Relaxed structures: I4/mcm Hf2Si(101) on R-3c Al2O3(11-23)

3 cells of Hf2Si(101) on 2 of Al2O3(11-23), with [11-1] along [01-1-1]; the film is strained by +3.7% and −4.2% in the plane and +0.6% along its normal. The learned potential PET-MAD placed the film on the substrate, for up to three pairs of terminations. DFT then relaxed up to 6 Å on each side of the interface, with the rest of the substrate held and the rest of the film rigid, and the same atoms of each slab alone.

The interface (64 Al, 36 Hf, 96 O and 18 Si atoms), relaxed in r2SCAN+rVV10:
214
Lattice="5.1145 0 0 -0.7048 15.8492 0 0 0 43.2" pbc="T T F"
Al 4.416 0.338 7.56
O 2.74 0.616 7.57
Al 1.506 8.262 7.56
O -0.17 8.541 7.57
O 3.431 3.357 7.729
O 0.522 11.281 7.729
O 1.076 3.881 7.841
O 4.097 5.739 7.754
O 3.28 11.805 7.841
O 1.187 13.664 7.754
Al 2.481 4.957 7.914
Al -0.429 12.882 7.914
O 1.599 6.601 7.987
O 3.804 14.526 7.987
O 0.41 1.463 8.067
Al 2.046 2.3 8.055
O 2.614 9.388 8.067
Al 4.251 10.224 8.055
Al 4.71 4.222 8.745
Al 1.8 12.147 8.745
Al 4.776 6.993 8.768
Al 1.866 14.917 8.768
O 2.776 4.918 9.738
O -0.134 12.842 9.738
Al 0.255 1.388 9.928
O 2.009 2.165 9.896
O 3.492 7.645 9.876
Al 2.459 9.313 9.928
O 4.213 10.089 9.896
O 0.582 15.57 9.876
O 3.901 0.231 10.001
O 0.283 5.72 10.042
O 0.991 8.155 10.001
O 2.488 13.644 10.042
Al 2.025 6.515 10.121
Al 4.23 14.44 10.121
O 4.568 3.009 10.215
O 1.658 10.933 10.215
Al 2.791 3.528 10.883
Al -0.119 11.452 10.883
Al 2.469 0.737 11.112
Al 4.674 8.662 11.112
O 0.639 1.24 11.777
O 2.844 9.165 11.777
O 1.324 4.016 11.934
Al 0.209 5.634 11.935
O 1.999 6.443 11.934
O 3.529 11.941 11.934
Al 2.414 13.559 11.935
O 4.204 14.368 11.934
O 3.206 2.07 12.168
Al -0.119 2.879 12.168
O 3.881 4.497 12.168
O 0.296 9.994 12.168
Al 2.086 10.804 12.168
O 0.971 12.421 12.168
O 4.556 7.27 12.338
O 1.647 15.195 12.338
Al 2.766 7.768 12.975
Al -0.143 15.693 12.975
Al 2.439 5.013 13.208
Al -0.471 12.938 13.208
O 0.649 5.512 13.846
O 2.853 13.436 13.846
O 4.233 0.361 14.015
Al 3.119 1.978 14.016
O 4.909 2.788 14.015
O 1.324 8.285 14.015
Al 0.209 9.903 14.016
O 1.999 10.712 14.015
O 1.676 0.841 14.249
O 3.206 6.339 14.249
Al -0.119 7.148 14.248
O 3.881 8.766 14.249
O 0.296 14.263 14.249
Al 2.086 15.073 14.248
O 2.352 3.615 14.418
O 4.556 11.539 14.418
Al 0.561 4.113 15.056
Al 2.766 12.037 15.056
Al 0.234 1.358 15.289
Al 2.439 9.283 15.289
O 3.558 1.856 15.927
O 0.649 9.781 15.927
O 4.233 4.63 16.096
Al 3.119 6.247 16.096
O -0.206 7.057 16.096
O 1.324 12.554 16.096
Al 0.209 14.172 16.096
O 1.999 14.981 16.096
O 1.001 2.683 16.33
Al 2.791 3.493 16.329
O 1.676 5.11 16.33
O 3.206 10.608 16.33
Al -0.119 11.417 16.329
O 3.881 13.035 16.33
O 2.351 7.884 16.499
O -0.558 15.808 16.499
Al 3.471 0.457 17.137
Al 0.561 8.382 17.137
Al 0.234 5.627 17.369
Al 2.439 13.552 17.369
O 3.558 6.125 18.007
O 0.649 14.05 18.007
O 2.029 0.974 18.176
Al 0.914 2.592 18.177
O 2.704 3.401 18.176
O 4.234 8.899 18.176
Al 3.119 10.516 18.177
O -0.206 11.326 18.176
O 4.587 1.453 18.413
O 1.015 6.961 18.409
Al 2.804 7.764 18.44
O 1.681 9.38 18.423
O 3.208 14.87 18.409
Al -0.117 15.692 18.42
O 0.154 4.221 18.571
O 2.363 12.162 18.584
Al 3.466 4.726 19.219
Al 0.567 12.653 19.218
Al 0.224 9.881 19.448
Al 3.131 1.955 19.464
O 1.367 2.449 20.147
O 3.572 10.424 20.119
O 2.028 5.268 20.221
Al 0.946 6.857 20.247
Al 3.134 14.784 20.241
O 2.747 7.708 20.318
O 4.257 13.159 20.305
O -0.233 15.594 20.269
Al 0.599 4.11 20.442
O 3.902 3.285 20.459
O 4.598 5.749 20.456
O 1.019 11.219 20.463
Al 2.798 12.057 20.515
O 1.685 13.657 20.496
O 3.06 0.568 20.665
O 0.137 8.474 20.654
Al 1.18 1.079 21.416
Al 3.481 9.121 21.421
Al 3.215 6.271 21.544
Al 0.272 14.205 21.571
O 0.447 4.036 22.224
O 1.416 6.753 22.179
Al 1.007 11.015 22.25
Al 3.958 3.208 22.295
O 3.616 14.594 22.259
O 4.865 1.53 22.388
O 2.014 9.474 22.362
O 2.582 12.012 22.399
Al 3.471 0.364 22.506
Al 0.609 8.391 22.49
O 1.034 15.525 22.527
O -0.43 9.969 22.591
O 3.054 4.818 22.656
O 4.066 7.455 22.766
O 2.591 2.065 22.936
O 0.18 12.709 22.892
Al 1.351 5.189 23.139
Al 3.539 13.129 23.417
Hf 4.405 6.98 24.795
Hf 0.962 12.564 24.844
Hf 2.94 1.986 24.94
Si 0.941 9.363 25.203
Si 2.402 14.978 25.177
Si 4.622 4.199 25.323
Hf 3.526 10.298 25.437
Hf -0.14 15.675 25.614
Hf 2.005 5.034 25.889
Hf 3.694 13.033 26.651
Hf 2.214 7.726 26.885
Hf 0.714 2.42 26.959
Si -0.336 8.563 27.173
Si 1.147 13.847 27.244
Si 3.319 3.248 27.365
Hf 1.085 10.999 27.492
Hf 3.275 0.448 27.623
Hf 4.723 5.745 27.664
Hf 3.533 10.365 28.911
Hf -0.087 15.644 28.948
Hf 2.074 5.098 28.992
Si -0.136 12.817 29.217
Si 2.037 2.257 29.331
Si 3.483 7.562 29.307
Hf 4.603 3.064 29.75
Hf 0.942 8.367 29.669
Hf 2.437 13.631 29.669
Hf 3.292 0.437 30.917
Hf 4.762 5.72 30.917
Hf 1.118 11.003 30.917
Si 0.751 1.262 31.345
Si 2.221 6.545 31.345
Si 3.691 11.828 31.345
Hf 2.177 3.716 31.678
Hf 3.647 8.999 31.678
Hf 0.002 14.282 31.678
Hf 4.63 3.065 33.04
Hf 0.985 8.348 33.04
Hf 2.455 13.631 33.04
Si 4.589 0.254 33.332
Si 0.945 5.537 33.332
Si 2.415 10.82 33.332
Hf 2.06 1.071 33.8
Hf 3.53 6.354 33.8
Hf -0.115 11.637 33.8
Hf 2.235 3.768 34.934
Hf 3.705 9.051 34.934
Hf 0.06 14.334 34.934
Si 4.782 4.477 35.535
Si 1.137 9.76 35.535
Si 2.607 15.043 35.535
Hf 4.668 1.699 35.635
Hf 1.024 6.982 35.635
Hf 2.494 12.265 35.635

The strained slab of I4/mcm Hf2Si(101) alone (36 Hf and 18 Si atoms), relaxed in r2SCAN+rVV10:
54
Lattice="5.1145 0 0 -0.7048 15.8492 0 0 0 24" pbc="T T F"
Hf 3.209 1.909 6.685
Hf 4.679 7.192 6.685
Hf 1.034 12.475 6.685
Si 4.624 4.338 6.817
Si 0.98 9.621 6.817
Si 2.45 14.904 6.817
Hf 2.056 5.096 7.368
Hf 3.526 10.379 7.368
Hf -0.118 15.662 7.368
Hf 0.767 2.504 8.503
Hf 2.237 7.787 8.503
Hf 3.707 13.07 8.503
Si 3.348 3.348 8.964
Si -0.296 8.631 8.964
Si 1.174 13.914 8.964
Hf 3.301 0.529 9.28
Hf 4.771 5.812 9.28
Hf 1.126 11.095 9.28
Hf 2.107 5.147 10.639
Hf 3.576 10.43 10.639
Hf -0.068 15.713 10.639
Si 2.058 2.332 10.964
Si 3.528 7.615 10.964
Si -0.117 12.898 10.964
Hf 4.628 3.128 11.384
Hf 0.984 8.412 11.384
Hf 2.454 13.695 11.384
Hf 3.314 0.497 12.604
Hf 4.784 5.78 12.604
Hf 1.139 11.063 12.604
Si 0.772 1.321 13.032
Si 2.242 6.604 13.032
Si 3.712 11.887 13.032
Hf 2.199 3.776 13.364
Hf 3.668 9.059 13.364
Hf 0.024 14.342 13.364
Hf 4.651 3.125 14.727
Hf 1.007 8.408 14.727
Hf 2.477 13.691 14.727
Si 4.611 0.314 15.019
Si 0.966 5.597 15.019
Si 2.436 10.88 15.019
Hf 2.082 1.131 15.487
Hf 3.551 6.414 15.487
Hf -0.093 11.697 15.487
Hf 2.257 3.828 16.621
Hf 3.726 9.111 16.621
Hf 0.082 14.394 16.621
Si 4.804 4.537 17.222
Si 1.159 9.82 17.222
Si 2.629 15.103 17.222
Hf 4.69 1.759 17.321
Hf 1.045 7.042 17.321
Hf 2.515 12.325 17.321
